Relaxed point defects in HfTi2N4 (Cmcm)

Each is one defect in a periodic cell, named by the atoms that it adds and removes. Nearby atoms may have rearranged, and its site needn't be the most stable one. Unless it was free, the lattice is the bulk crystal's, which may come from another functional.

One interstitial Si atom (Hf10N40SiTi20), relaxed in r2SCAN with the lattice free:
71
Lattice="7.436 -4.8932 0 14.8721 0 0 0 0 10.0371" pbc="T T T"
N 7.419 -4.882 0.025
N 13.38 -4.882 0.025
N 10.399 -4.864 0.14
Ti 4.415 -1.283 0.729
Ti 16.383 -1.283 0.729
Ti 7.39 -1.238 0.713
Ti 10.399 -1.245 0.745
Ti 13.408 -1.238 0.713
N 5.924 -2.656 1.186
N 14.875 -2.656 1.186
N 17.835 -2.652 1.19
N 8.905 -2.643 1.204
N 11.894 -2.643 1.204
Hf 10.399 -3.838 2.504
Hf 7.402 -3.729 2.504
Hf 13.396 -3.729 2.504
Hf 16.342 -3.708 2.504
Hf 19.329 -3.708 2.504
N 1.434 -0.426 2.504
N 4.492 -0.426 2.504
N 7.444 -0.396 2.504
N 10.399 -0.41 2.504
N 13.355 -0.396 2.504
N 5.924 -2.656 3.821
N 14.875 -2.656 3.821
N 17.835 -2.652 3.818
N 8.905 -2.643 3.803
N 11.894 -2.643 3.803
Ti 4.415 -1.283 4.278
Ti 16.383 -1.283 4.278
Ti 7.39 -1.238 4.294
Ti 10.399 -1.245 4.262
Ti 13.408 -1.238 4.294
N 10.399 -4.864 4.868
N 7.419 -4.882 4.983
N 13.38 -4.882 4.983
N 8.923 -0.028 5.043
N 11.876 -0.028 5.043
Ti 8.755 -3.59 5.479
Ti 12.043 -3.59 5.479
Ti 17.835 -3.678 5.675
Ti 5.879 -3.58 5.706
Ti 14.919 -3.58 5.706
N 10.399 -2.317 6.247
N 4.461 -2.245 6.198
N 7.411 -2.232 6.189
N 13.387 -2.232 6.189
N 16.337 -2.245 6.198
N 9.037 -4.483 7.522
N 11.762 -4.483 7.522
N 14.815 -4.482 7.522
N 17.835 -4.467 7.522
N 20.856 -4.482 7.522
Si 10.399 -3.482 7.522
Hf 2.963 -1.388 7.522
Hf 5.91 -1.154 7.522
Hf 14.889 -1.154 7.522
Hf 8.848 -1.049 7.522
Hf 11.951 -1.049 7.522
N 10.399 -2.317 8.798
N 4.461 -2.245 8.847
N 16.337 -2.245 8.847
N 7.411 -2.232 8.856
N 13.387 -2.232 8.856
Ti 5.879 -3.58 9.339
Ti 14.919 -3.58 9.339
Ti 17.835 -3.678 9.37
Ti 8.755 -3.59 9.566
Ti 12.043 -3.59 9.566
N 8.923 -0.028 10.002
N 11.876 -0.028 10.002
